Relaxed structures from a DFT study of one H2 molecule in organosilicate glass (SiCOH) with CH2 as a quarter of its bridges (modelled as Si32C16O48H32)

They can include metastable forms, forms that only their symmetry keeps from distorting, and reference structures, such as a clean host or a free molecule. Many lattices were held, and may come from another functional. Learned potentials proposed many of the starting structures, and made any amorphous part.

A cell of the film with one added H2 (16 C, 34 H, 48 O and 32 Si atoms), relaxed in r2SCAN+rVV10:
130
Lattice="11.7516 0.0653 0.281 0.067 12.158 -0.0849 0.2799 -0.0834 11.991" pbc="T T T"
H 5.138 3.325 0.142
O 7.23 6.02 0.156
H 4.795 8.013 0.156
C 4.555 11.663 0.172
H 5.147 0.378 0.343
Si 2.792 6.606 0.541
O 1.985 0.645 0.621
C 4.564 7.095 0.714
Si 8.138 7.228 0.758
C 5.24 4.087 0.927
O 7.257 10.43 0.91
Si 1.696 2.178 1.054
O 0.158 10.882 1.135
O 1.711 7.676 1.152
O 2.671 5.241 1.448
H 6.094 3.786 1.548
O 9.428 6.647 1.55
Si 10.303 11.143 1.57
H 9.373 1.291 1.819
O 0.281 2.22 1.801
H 4.745 7.302 1.773
O 7.169 7.988 1.842
Si 4.226 11.024 1.882
O 2.9 2.706 2.004
Si 3.715 4.117 1.986
O 2.694 10.531 2.003
Si 6.741 9.52 2.151
O 5.152 9.726 2.265
O 9.773 9.857 2.45
Si 1.147 10.734 2.442
C 9.824 0.579 2.524
Si 1.143 7.789 2.675
O 4.502 0.005 3.072
Si 10.032 6.514 3.063
O 11.612 6.881 3.095
O 0.713 9.295 3.087
H 9.067 0.37 3.291
Si 11.326 1.402 3.289
O 4.158 4.436 3.524
O 9.845 4.958 3.517
C 0.761 0.014 3.636
O 7.45 9.898 3.565
O 2.363 7.381 3.658
Si 9.013 9.443 3.827
H 1.705 0.506 3.905
C 9.12 7.64 4.216
H 8.091 7.262 4.296
H 0.424 11.801 4.505
Si 4.621 0.489 4.607
O 4.192 2.057 4.648
H 0.417 2.805 4.59
C 11.114 2.585 4.711
H 4.977 6.783 4.707
Si 4.708 3.569 4.775
O 6.337 3.584 4.809
H 7.066 0.748 4.894
Si 10.142 4.141 4.898
O 9.562 10.336 5.069
Si 2.618 7.083 5.227
H 9.593 7.505 5.198
H 6.552 11.324 5.32
C 6.257 0.24 5.434
O 3.568 11.875 5.441
O 1.802 5.71 5.542
H 10.853 1.985 5.596
C 4.409 6.984 5.627
O 8.764 3.779 5.668
O 10.94 5.213 5.852
H 4.733 7.964 6.001
Si 7.23 3.816 6.184
O 4.246 4.232 6.181
O 1.977 8.245 6.185
H 7.186 6.285 6.414
Si 0.537 5.281 6.458
O 11.174 8.89 6.613
Si 10.129 10.128 6.572
Si 4.853 5.632 6.814
O 2.05 1.438 6.926
C 6.711 5.445 6.938
O 10.935 11.497 6.942
Si 3.176 0.275 7.022
O 0.895 3.815 7.023
Si 6.163 0.845 7.205
Si 0.699 8.273 7.185
H 7.905 9.378 7.321
C 6.951 2.502 7.482
O 4.567 0.874 7.612
Si 0.995 2.383 7.7
C 0.328 6.561 7.777
C 8.783 9.82 7.81
O 2.676 11.225 7.839
H 7.944 2.298 7.914
O 11.273 1.756 7.981
H 7.045 5.483 7.983
O 6.94 11.948 8.165
H 6.374 2.966 8.297
O 4.12 5.839 8.26
Si 10.888 0.241 8.382
O 1.015 9.27 8.433
H 11.083 6.571 8.512
H 9.169 9.05 8.493
H 1.056 6.326 8.566
Si 8.242 11.271 8.831
Si 1.597 10.709 8.941
O 9.404 0.195 9.022
O 0.333 11.746 9.021
O 1.431 2.567 9.232
H 5.627 8.261 9.323
H 5.598 9.007 9.29
O 3.744 3.699 9.803
Si 4.029 5.305 9.792
O 3.373 1.138 10.348
Si 2.661 2.595 10.257
H 2.566 7.2 10.267
O 7.9 10.804 10.351
O 5.5 5.508 10.473
H 8.366 7.994 10.493
H 3.191 9.794 10.466
H 1.747 5.684 10.646
C 2.42 10.571 10.574
C 2.707 6.212 10.732
H 9.98 8.186 11.176
H 1.701 10.195 11.314
Si 3.251 12.055 11.337
C 8.911 8.315 11.391
H 5.388 10.843 11.571
O 2.006 2.99 11.689
Si 8.579 10.127 11.662
Si 5.906 5.623 12.068
O 9.941 10.922 12.067

A cell of the film with one added H2 (16 C, 34 H, 48 O and 32 Si atoms), relaxed in r2SCAN+rVV10:
130
Lattice="11.7516 0.0653 0.281 0.067 12.158 -0.0849 0.2799 -0.0834 11.991" pbc="T T T"
Si 5.633 5.666 0.116
H 5.098 3.293 0.162
O 7.238 5.96 0.238
H 4.827 7.982 0.188
C 4.568 11.661 0.171
H 5.168 0.371 0.334
O 1.995 0.645 0.614
Si 2.808 6.598 0.557
C 4.582 7.067 0.745
Si 8.12 7.218 0.773
O 7.263 10.435 0.924
Si 1.689 2.174 1.046
C 5.215 4.049 0.951
O 0.167 10.863 1.126
O 1.739 7.682 1.165
O 2.66 5.237 1.462
O 9.451 6.696 1.539
H 6.063 3.728 1.571
Si 10.31 11.111 1.553
H 9.378 1.264 1.766
O 0.258 2.209 1.762
H 4.759 7.274 1.806
O 7.165 7.987 1.862
Si 4.235 11.031 1.882
O 2.862 2.703 2.034
Si 3.692 4.106 2.01
O 2.703 10.54 2
Si 6.745 9.523 2.164
O 5.156 9.733 2.277
Si 1.155 10.736 2.436
C 9.818 0.559 2.483
O 9.787 9.844 2.461
Si 1.162 7.795 2.685
O 4.508 0.019 3.068
Si 10.046 6.533 3.055
O 11.627 6.892 3.095
O 0.733 9.301 3.096
H 9.047 0.355 3.239
Si 11.31 1.394 3.259
O 4.137 4.439 3.543
O 9.857 4.972 3.494
C 0.754 0.021 3.617
O 7.459 9.901 3.574
O 2.38 7.382 3.668
Si 9.02 9.444 3.837
H 1.694 0.523 3.886
C 9.13 7.641 4.223
H 8.104 7.258 4.301
H 0.417 11.812 4.487
Si 4.627 0.495 4.606
H 0.411 2.788 4.561
O 4.196 2.062 4.659
C 11.103 2.581 4.681
H 4.989 6.789 4.721
Si 4.707 3.576 4.788
O 6.336 3.599 4.802
H 7.073 0.752 4.889
Si 10.149 4.147 4.872
O 9.564 10.342 5.077
Si 2.631 7.084 5.237
H 9.607 7.501 5.203
H 6.56 11.329 5.317
C 6.264 0.244 5.431
O 3.574 11.878 5.437
O 1.814 5.71 5.548
H 10.836 1.983 5.564
O 8.769 3.789 5.641
C 4.421 6.988 5.641
O 10.954 5.209 5.832
H 4.741 7.97 6.013
Si 7.24 3.825 6.171
O 4.26 4.237 6.199
O 1.984 8.248 6.188
H 7.202 6.293 6.404
Si 0.54 5.283 6.453
O 11.178 8.899 6.613
Si 10.133 10.137 6.58
Si 4.874 5.638 6.827
O 2.054 1.442 6.919
C 6.733 5.452 6.931
O 10.938 11.506 6.947
Si 3.183 0.282 7.017
O 0.897 3.82 7.026
Si 6.171 0.855 7.2
Si 0.703 8.279 7.183
H 7.911 9.387 7.333
C 6.967 2.51 7.468
O 4.574 0.885 7.604
Si 1.004 2.388 7.7
C 0.321 6.566 7.772
C 8.789 9.83 7.822
O 2.685 11.233 7.835
H 7.962 2.3 7.891
O 11.28 1.764 7.985
H 7.076 5.488 7.973
O 6.95 11.965 8.164
H 6.4 2.976 8.29
O 4.163 5.85 8.282
Si 10.895 0.249 8.387
O 1.022 9.279 8.428
H 11.069 6.58 8.494
H 9.176 9.062 8.507
H 1.036 6.326 8.57
Si 8.246 11.286 8.839
Si 1.607 10.717 8.938
O 9.413 0.204 9.031
O 0.343 11.753 9.022
O 1.451 2.567 9.23
O 3.766 3.698 9.799
Si 4.063 5.302 9.808
O 3.394 1.14 10.347
Si 2.682 2.596 10.254
H 2.601 7.197 10.28
O 7.892 10.828 10.359
O 5.53 5.485 10.505
H 3.198 9.793 10.464
H 1.778 5.683 10.648
H 8.063 8.007 10.557
C 2.433 10.577 10.569
C 2.738 6.209 10.744
H 9.773 8.091 10.967
H 11.944 8.307 10.96
H 1.71 10.208 11.309
Si 3.267 12.057 11.333
C 8.767 8.287 11.354
H 5.394 10.834 11.571
O 2.03 2.993 11.687
H 12.04 8.076 11.662
Si 8.557 10.11 11.657
O 9.955 10.846 12.051

A cell of the film with one added H2 (16 C, 34 H, 48 O and 32 Si atoms), relaxed in r2SCAN+rVV10:
130
Lattice="11.7516 0.0653 0.281 0.067 12.158 -0.0849 0.2799 -0.0834 11.991" pbc="T T T"
H 5.132 3.322 0.157
O 7.228 6.012 0.172
H 4.792 8.01 0.162
C 4.554 11.659 0.172
H 5.149 0.373 0.347
Si 2.788 6.604 0.543
O 1.984 0.646 0.615
C 4.561 7.092 0.719
Si 8.133 7.227 0.762
C 5.231 4.087 0.94
O 7.249 10.43 0.907
Si 1.692 2.178 1.047
O 0.151 10.88 1.126
O 1.709 7.677 1.151
O 2.661 5.243 1.454
H 6.082 3.785 1.565
O 9.428 6.655 1.551
Si 10.297 11.145 1.562
H 9.364 1.292 1.81
O 0.272 2.22 1.786
H 4.739 7.3 1.779
O 7.164 7.991 1.845
Si 4.22 11.024 1.881
O 2.888 2.706 2.008
Si 3.703 4.117 1.994
O 2.688 10.53 1.997
Si 6.737 9.522 2.152
O 5.148 9.729 2.271
O 9.771 9.859 2.445
Si 1.141 10.735 2.433
C 9.817 0.582 2.514
Si 1.14 7.792 2.674
O 4.49 0.01 3.068
Si 10.03 6.519 3.064
O 11.611 6.882 3.097
O 0.706 9.298 3.082
H 9.06 0.372 3.282
Si 11.32 1.404 3.278
O 4.139 4.437 3.533
O 9.84 4.963 3.517
C 0.754 0.017 3.625
O 7.45 9.902 3.563
O 2.361 7.389 3.659
Si 9.013 9.448 3.825
H 1.699 0.508 3.895
C 9.121 7.646 4.217
H 8.093 7.268 4.303
H 0.417 11.806 4.494
Si 4.611 0.49 4.604
H 0.416 2.81 4.575
O 4.175 2.057 4.654
C 11.112 2.587 4.701
H 4.971 6.782 4.707
Si 4.696 3.567 4.779
O 6.326 3.581 4.805
H 7.055 0.754 4.888
Si 10.136 4.14 4.894
O 9.562 10.342 5.065
Si 2.613 7.084 5.227
H 9.599 7.513 5.197
H 6.546 11.328 5.312
C 6.248 0.243 5.428
O 3.561 11.869 5.436
O 1.793 5.711 5.534
H 10.858 1.985 5.586
C 4.404 6.983 5.628
O 8.757 3.769 5.659
O 10.931 5.208 5.855
H 4.727 7.964 6
Si 7.223 3.813 6.177
O 4.24 4.232 6.186
O 1.976 8.246 6.188
H 7.185 6.283 6.405
Si 0.532 5.279 6.455
O 11.174 8.896 6.609
Si 10.128 10.134 6.569
Si 4.852 5.632 6.815
O 2.04 1.428 6.92
C 6.711 5.444 6.93
O 10.931 11.503 6.941
Si 3.168 0.268 7.017
O 0.897 3.813 7.018
Si 6.156 0.845 7.2
Si 0.695 8.274 7.184
H 7.905 9.379 7.314
C 6.94 2.504 7.478
O 4.56 0.869 7.608
Si 0.994 2.382 7.697
C 0.326 6.56 7.775
C 8.782 9.822 7.806
O 2.669 11.218 7.833
H 7.928 2.303 7.92
O 11.268 1.76 7.987
H 7.047 5.481 7.974
O 6.938 11.95 8.157
H 6.355 2.971 8.286
O 4.128 5.844 8.264
Si 10.885 0.244 8.383
O 1.007 9.268 8.436
H 11.085 6.569 8.52
H 9.17 9.053 8.489
H 1.062 6.327 8.557
Si 8.237 11.272 8.828
Si 1.592 10.708 8.94
O 9.402 0.193 9.026
O 0.331 11.747 9.02
O 1.441 2.564 9.226
O 3.754 3.697 9.797
Si 4.035 5.304 9.794
O 3.384 1.138 10.348
Si 2.67 2.594 10.252
H 2.558 7.192 10.268
O 7.889 10.795 10.344
H 3.204 9.802 10.447
O 5.503 5.504 10.482
H 8.336 7.988 10.497
H 1.751 5.67 10.648
C 2.425 10.571 10.568
H 6.869 1.592 10.666
C 2.706 6.205 10.733
H 7.516 1.813 10.961
H 9.96 8.178 11.158
H 1.717 10.182 11.311
Si 3.254 12.055 11.335
C 8.894 8.311 11.387
H 5.387 10.839 11.571
O 2.014 2.991 11.683
Si 8.568 10.125 11.658
Si 5.903 5.619 12.077
O 9.932 10.918 12.06

A cell of the film with one added H2 (16 C, 34 H, 48 O and 32 Si atoms), relaxed in r2SCAN+rVV10:
130
Lattice="11.7516 0.0653 0.281 0.067 12.158 -0.0849 0.2799 -0.0834 11.991" pbc="T T T"
H 5.14 3.323 0.168
O 7.235 6.014 0.179
H 4.807 8.015 0.167
C 4.558 11.683 0.173
H 5.145 0.402 0.345
Si 2.798 6.615 0.548
O 1.984 0.658 0.618
C 4.572 7.098 0.725
Si 8.137 7.235 0.76
C 5.237 4.09 0.949
O 7.262 10.441 0.907
Si 1.694 2.19 1.052
O 0.163 10.888 1.128
O 1.725 7.692 1.159
O 2.668 5.253 1.457
O 9.439 6.671 1.545
H 6.087 3.792 1.578
Si 10.307 11.146 1.559
H 9.381 1.296 1.793
O 0.274 2.232 1.79
H 4.75 7.305 1.785
O 7.171 8.001 1.844
Si 4.229 11.041 1.881
O 2.889 2.717 2.013
Si 3.707 4.127 2
O 2.698 10.544 1.999
Si 6.745 9.534 2.151
O 5.157 9.744 2.265
O 9.779 9.864 2.446
Si 1.15 10.746 2.436
C 9.824 0.586 2.504
Si 1.151 7.804 2.679
O 4.498 0.022 3.074
Si 10.04 6.53 3.059
O 11.62 6.896 3.096
O 0.719 9.31 3.089
H 9.058 0.381 3.265
Si 11.321 1.411 3.277
O 4.139 4.449 3.539
O 9.852 4.972 3.507
C 0.76 0.029 3.626
O 7.457 9.912 3.563
O 2.369 7.395 3.665
Si 9.019 9.455 3.825
H 1.702 0.524 3.894
C 9.125 7.652 4.214
H 8.096 7.273 4.293
H 0.424 11.817 4.496
Si 4.616 0.502 4.61
H 0.412 2.808 4.584
O 4.182 2.069 4.659
C 11.107 2.592 4.702
H 4.978 6.795 4.715
Si 4.699 3.581 4.785
O 6.329 3.598 4.808
H 7.062 0.761 4.891
Si 10.142 4.152 4.889
O 9.571 10.348 5.065
Si 2.619 7.092 5.233
H 9.598 7.516 5.197
H 6.55 11.338 5.318
C 6.254 0.253 5.433
O 3.565 11.885 5.443
O 1.801 5.718 5.541
H 10.843 1.991 5.585
C 4.41 6.994 5.635
O 8.76 3.79 5.653
O 10.939 5.219 5.847
H 4.73 7.976 6.007
Si 7.229 3.829 6.178
O 4.247 4.243 6.195
O 1.977 8.251 6.193
H 7.189 6.298 6.407
Si 0.534 5.288 6.455
O 11.174 8.9 6.616
Si 10.132 10.139 6.571
Si 4.859 5.645 6.822
O 2.049 1.443 6.938
C 6.718 5.457 6.934
O 10.937 11.507 6.943
Si 3.176 0.281 7.026
O 0.894 3.821 7.018
Si 6.163 0.859 7.204
Si 0.697 8.28 7.19
H 7.901 9.4 7.304
C 6.953 2.516 7.477
O 4.568 0.883 7.612
Si 0.992 2.394 7.703
C 0.32 6.566 7.778
C 8.779 9.832 7.802
O 2.679 11.227 7.838
H 7.946 2.31 7.906
O 11.27 1.767 7.985
H 7.058 5.495 7.977
O 6.945 11.966 8.162
H 6.379 2.981 8.294
O 4.137 5.858 8.272
Si 10.891 0.25 8.384
O 1.013 9.276 8.439
H 11.072 6.577 8.506
H 9.158 9.056 8.481
H 1.041 6.327 8.572
Si 8.242 11.282 8.828
Si 1.599 10.716 8.943
O 9.408 0.201 9.026
O 0.339 11.757 9.02
O 1.424 2.586 9.237
O 3.744 3.709 9.794
Si 4.037 5.314 9.8
O 3.368 1.149 10.343
Si 2.661 2.608 10.255
H 2.57 7.208 10.274
O 7.896 10.811 10.346
O 5.506 5.502 10.49
H 8.304 7.999 10.499
H 3.205 9.809 10.459
C 2.427 10.58 10.573
H 1.754 5.691 10.655
C 2.713 6.22 10.739
H 11.214 4.43 10.967
H 9.943 8.174 11.123
H 1.714 10.196 11.315
Si 3.252 12.068 11.335
H 10.912 4.964 11.39
C 8.884 8.315 11.377
H 5.395 10.868 11.57
O 2.015 3.006 11.689
Si 8.576 10.131 11.655
Si 5.909 5.621 12.084
O 9.947 10.913 12.056

A cell of the film with one added H2 (16 C, 34 H, 48 O and 32 Si atoms), relaxed in r2SCAN+rVV10:
130
Lattice="11.7516 0.0653 0.281 0.067 12.158 -0.0849 0.2799 -0.0834 11.991" pbc="T T T"
H 5.144 3.37 0.143
H 4.802 8.057 0.15
O 7.237 6.064 0.162
C 4.563 11.697 0.184
H 5.163 0.407 0.351
Si 2.8 6.654 0.546
O 1.995 0.691 0.631
C 4.573 7.142 0.713
Si 8.142 7.274 0.765
C 5.248 4.132 0.928
O 7.26 10.476 0.922
Si 1.705 2.224 1.061
O 0.162 10.929 1.143
O 1.722 7.723 1.163
O 2.681 5.287 1.449
H 6.102 3.83 1.548
O 9.433 6.695 1.557
Si 10.307 11.193 1.576
H 9.382 1.342 1.822
O 0.291 2.268 1.81
H 4.756 7.353 1.771
O 7.174 8.032 1.851
Si 4.232 11.064 1.894
O 2.909 2.753 2.011
Si 3.725 4.163 1.989
O 2.699 10.577 2.017
Si 6.745 9.563 2.162
O 5.155 9.764 2.279
C 9.83 0.63 2.528
O 9.777 9.906 2.455
Si 1.15 10.78 2.451
Si 1.148 7.834 2.683
O 4.514 0.046 3.083
Si 10.036 6.563 3.07
O 11.617 6.926 3.098
O 0.717 9.34 3.094
H 9.07 0.423 3.293
Si 11.332 1.451 3.297
O 4.168 4.486 3.525
O 9.849 5.008 3.53
C 0.763 0.06 3.644
O 7.455 9.943 3.574
O 2.361 7.42 3.672
Si 9.019 9.494 3.834
H 1.708 0.55 3.915
C 9.128 7.691 4.224
H 8.099 7.314 4.308
H 0.425 11.848 4.513
Si 4.627 0.536 4.616
O 4.204 2.106 4.649
H 0.423 2.852 4.602
C 11.12 2.634 4.721
H 4.97 6.852 4.716
Si 4.717 3.619 4.777
O 6.346 3.636 4.812
H 7.072 0.784 4.918
Si 10.147 4.19 4.91
O 9.568 10.392 5.071
Si 2.613 7.135 5.244
H 9.605 7.557 5.205
H 6.546 11.367 5.349
O 3.565 11.929 5.446
C 6.257 0.284 5.455
H 10.856 2.032 5.602
O 1.802 5.761 5.573
C 4.405 7.042 5.64
O 8.77 3.824 5.681
O 10.943 5.26 5.867
H 4.724 8.021 6.02
Si 7.234 3.868 6.19
O 4.253 4.285 6.181
O 1.966 8.301 6.192
H 7.188 6.338 6.406
Si 0.532 5.337 6.483
O 11.163 8.951 6.631
Si 10.12 10.189 6.581
Si 4.856 5.685 6.816
O 2.036 1.498 6.91
C 6.716 5.501 6.936
Si 3.164 0.338 7.021
O 10.924 11.558 6.953
O 0.888 3.879 7.069
Si 6.152 0.903 7.222
Si 0.691 8.333 7.197
H 7.886 9.45 7.314
C 6.948 2.558 7.491
O 4.553 0.942 7.614
Si 0.991 2.433 7.713
C 0.313 6.623 7.794
C 8.764 9.885 7.809
O 2.662 11.296 7.846
H 7.941 2.348 7.92
O 11.266 1.812 7.996
H 7.052 5.545 7.98
O 6.92 12.013 8.194
H 6.377 3.028 8.307
O 4.128 5.891 8.264
Si 10.877 0.298 8.395
O 1.015 9.329 8.443
H 11.063 6.638 8.519
H 9.144 9.11 8.491
H 1.032 6.39 8.591
Si 8.229 11.331 8.843
O 9.391 0.254 9.031
Si 1.59 10.77 8.951
O 0.318 11.797 9.035
O 1.445 2.579 9.243
H 5.533 8.366 9.248
H 5.555 9.11 9.187
O 3.744 3.749 9.802
Si 4.034 5.354 9.795
Si 2.675 2.636 10.267
H 2.568 7.249 10.273
O 3.404 1.19 10.371
O 7.897 10.854 10.362
O 5.506 5.554 10.475
H 8.339 8.046 10.506
H 3.19 9.849 10.461
C 2.422 10.629 10.579
H 1.754 5.73 10.652
C 2.712 6.261 10.737
H 9.968 8.229 11.159
H 1.706 10.251 11.321
Si 3.197 -0.056 11.434
C 8.903 8.363 11.395
H 5.388 10.871 11.584
O 2.016 3.036 11.695
Si 8.578 10.176 11.671
Si 5.913 5.669 12.069
O 9.942 10.969 12.074

A cell of the film with one added H2 (16 C, 34 H, 48 O and 32 Si atoms), relaxed in r2SCAN+rVV10:
130
Lattice="11.7516 0.0653 0.281 0.067 12.158 -0.0849 0.2799 -0.0834 11.991" pbc="T T T"
H 4.778 7.974 0.145
H 5.099 3.287 0.151
O 7.207 5.972 0.161
C 4.537 11.631 0.16
H 5.131 0.345 0.335
Si 2.769 6.575 0.53
O 1.966 0.618 0.603
C 4.543 7.059 0.705
Si 8.11 7.191 0.747
C 5.205 4.052 0.933
O 7.233 10.397 0.894
Si 1.671 2.149 1.035
O 1.692 7.651 1.138
O 0.135 10.85 1.111
O 2.638 5.214 1.44
O 9.407 6.622 1.536
Si 10.279 11.108 1.546
H 6.055 3.744 1.556
H 9.344 1.255 1.788
O 0.249 2.188 1.77
H 4.722 7.27 1.764
O 7.144 7.957 1.83
Si 4.203 10.994 1.868
O 2.86 2.679 2.003
Si 3.677 4.089 1.986
O 2.671 10.502 1.984
Si 6.718 9.489 2.138
O 5.13 9.697 2.256
O 9.752 9.824 2.43
Si 1.123 10.705 2.42
C 9.797 0.547 2.495
Si 1.122 7.762 2.661
Si 10.012 6.488 3.048
O 4.542 12.136 2.971
O 11.592 6.853 3.079
O 0.69 9.268 3.07
H 9.038 0.336 3.261
Si 11.297 1.372 3.262
O 4.113 4.412 3.525
O 9.824 4.932 3.502
O 7.431 9.87 3.548
C 0.734 -0.013 3.61
O 2.339 7.353 3.647
Si 8.994 9.416 3.81
H 1.677 0.481 3.878
C 9.101 7.613 4.202
H 8.072 7.236 4.284
H 0.399 11.776 4.48
Si 4.594 0.461 4.591
O 4.164 2.029 4.637
H 0.394 2.77 4.566
C 11.089 2.554 4.688
H 4.95 6.754 4.695
Si 4.676 3.542 4.768
O 6.305 3.561 4.788
H 7.04 0.714 4.877
Si 10.117 4.109 4.88
O 9.545 10.311 5.048
Si 2.591 7.052 5.216
H 9.575 7.48 5.184
H 6.521 11.294 5.308
C 6.229 0.21 5.419
O 3.54 11.845 5.423
O 1.772 5.679 5.529
H 10.828 1.951 5.57
O 8.737 3.74 5.643
C 4.382 6.953 5.616
O 10.912 5.176 5.842
H 4.703 7.935 5.987
Si 7.203 3.788 6.161
O 4.224 4.201 6.179
O 1.952 8.215 6.173
Si 0.508 5.251 6.448
H 7.164 6.258 6.384
O 11.15 8.868 6.599
Si 10.105 10.105 6.555
Si 4.834 5.604 6.804
O 2.019 1.408 6.904
C 6.694 5.419 6.914
O 10.907 11.474 6.928
Si 3.147 0.247 7.003
O 0.87 3.789 7.022
Si 6.134 0.819 7.188
Si 0.673 8.247 7.172
H 7.878 9.357 7.295
C 6.917 2.479 7.462
O 4.538 0.847 7.594
Si 0.97 2.352 7.688
C 0.297 6.535 7.764
C 8.756 9.796 7.789
O 2.648 11.198 7.821
H 7.904 2.281 7.909
O 11.245 1.73 7.972
H 7.035 5.46 7.957
O 6.914 11.927 8.15
H 6.329 2.947 8.267
O 4.114 5.819 8.254
Si 10.861 0.215 8.371
O 0.99 9.242 8.421
H 11.05 6.548 8.496
H 9.141 9.024 8.471
H 1.022 6.301 8.555
Si 8.213 11.245 8.815
Si 1.572 10.682 8.927
O 9.378 0.166 9.015
O 0.307 11.718 9.007
O 1.415 2.52 9.219
O 3.724 3.669 9.776
Si 4.014 5.274 9.781
Si 2.648 2.563 10.24
O 3.37 1.111 10.337
H 2.543 7.166 10.255
O 7.868 10.765 10.331
H 3.18 9.773 10.437
O 5.482 5.464 10.473
H 8.309 7.954 10.482
H 6.831 1.647 10.634
H 1.73 5.647 10.633
C 2.404 10.546 10.555
C 2.687 6.179 10.72
H 7.481 1.804 10.963
H 9.935 8.139 11.14
H 1.693 10.161 11.298
Si 3.237 12.027 11.322
C 8.869 8.274 11.371
Si 8.55 10.089 11.642
H 5.371 10.812 11.559
O 1.997 2.963 11.672
O 9.917 10.879 12.043
Si 5.881 5.581 12.068

A cell of the film with one added H2 (16 C, 34 H, 48 O and 32 Si atoms), relaxed in r2SCAN+rVV10:
130
Lattice="12.08 0.0068 0.0927 0.0092 11.5785 -0.2185 0.0942 -0.2168 11.8765" pbc="T T T"
O 8.814 7.133 0.047
O 8.525 0.617 0.188
O 2.372 2.032 0.395
H 10.298 3.949 0.352
H 1.293 9.539 0.402
C 6.651 5.414 0.47
Si 8.504 5.629 0.668
H 3.868 6.668 0.745
O 11.213 7.996 0.716
Si 3.253 0.822 1.027
Si 1.508 3.273 0.99
O 4.723 1.351 1.387
H 2.495 8.947 1.545
C 1.466 9.313 1.452
Si 11.398 1.451 1.677
O 7.146 2.214 1.728
Si 8.262 1.014 1.75
O 1.085 6.53 1.83
C 4.016 6.45 1.815
Si 0.269 7.957 1.81
O 0.305 2.703 1.909
O 2.419 4.208 1.901
H 6.844 10.661 1.896
Si 5.553 5.385 1.982
O 11.997 0.059 2.256
O 5.178 3.825 2.318
H 4.241 7.41 2.299
O 2.555 0.273 2.384
Si 5.652 2.28 2.375
Si 2.412 5.744 2.396
C 9.115 5.775 2.441
H 9.681 6.715 2.441
Si 1.282 10.868 2.403
C 9.788 1.758 2.48
H 9.614 2.84 2.507
C 7.593 11.17 2.525
H 9.847 4.996 2.686
H 8.387 10.433 2.713
O 6.372 6.001 3.268
H 9.888 1.439 3.527
H 10.686 8.901 3.466
C 11.577 8.265 3.574
Si 7.894 5.845 3.834
O 2.281 5.612 4.013
H 11.255 7.323 4.038
O 1.16 10.554 3.996
C 5.662 1.58 4.087
H 4.813 10.179 4.15
Si 6.744 0.064 4.351
H 4.636 1.356 4.409
O 8.036 4.402 4.621
O 2.1 8.173 4.579
Si 0.73 9.099 4.607
H 6.236 9.266 4.604
H 7.941 8.176 4.686
H 6.021 2.376 4.754
C 5.718 10.218 4.782
C 8.183 7.19 5.099
Si 2.203 6.671 5.207
H 9.27 7.213 5.292
O 7.965 0.369 5.442
O 0.873 6.461 6.119
O 3.502 6.498 6.133
H 0.54 1.828 6.245
Si 8.333 4.12 6.186
H 0.803 3.565 6.439
O 9.944 4.01 6.435
C 0.153 9.23 6.355
H 11.217 9.649 6.483
Si 5.072 10.224 6.506
O 7.662 2.707 6.616
Si 8.347 1.238 6.746
Si 7.465 6.893 6.799
O 4.05 8.983 6.775
O 9.953 1.454 6.924
C 0.417 2.668 6.942
O 5.872 7.128 6.938
H 0.814 9.924 6.892
O 4.255 0.038 6.981
O 7.681 5.293 7.067
Si 4.326 7.432 7.157
Si 0.247 7.562 7.161
Si 10.69 2.868 7.345
O 10.879 6.986 7.636
H 8.54 8.895 7.687
O 6.208 10.125 7.693
O 7.85 0.547 8.1
C 8.287 7.914 8.105
O 2.891 1.826 8.268
O 1.231 7.678 8.44
Si 3.859 0.556 8.479
Si 1.396 2.416 8.487
O 3.815 7.133 8.674
Si 6.791 11.251 8.73
Si 9.755 7.097 8.803
O 10.358 3.214 8.921
H 7.551 8.092 8.899
H 10.603 10.374 9.022
O 3.024 10.927 8.965
O 1.647 3.892 9.121
H 9.952 0.428 9.199
H 5.791 1.847 9.293
O 9.284 5.617 9.275
C 5.412 0.83 9.463
O 0.581 1.43 9.493
Si 2.432 7.422 9.482
C 10.378 11.245 9.652
O 7.629 10.522 9.925
Si 10.204 4.473 9.961
O 10.465 7.888 10.044
O 11.65 5.228 10.113
Si 1.103 4.825 10.313
O 2.039 6.153 10.422
O 2.638 8.749 10.392
Si 2.5 10.365 10.378
H 5.196 0.747 10.534
Si 11.919 0.375 10.567
H 4.201 4.126 10.57
O 0.943 10.771 10.59
Si 8.997 10.79 10.809
H 4.169 3.568 11.064
H 8.869 3.17 11.556
C 9.531 4.044 11.621
Si 10.043 8.016 11.608
O 3.408 10.997 11.575
O 1.062 3.958 11.66
H 6.431 6.023 11.693
O 9.394 9.502 11.744
H 6.551 4.277 11.783
O 11.496 1.143 11.931
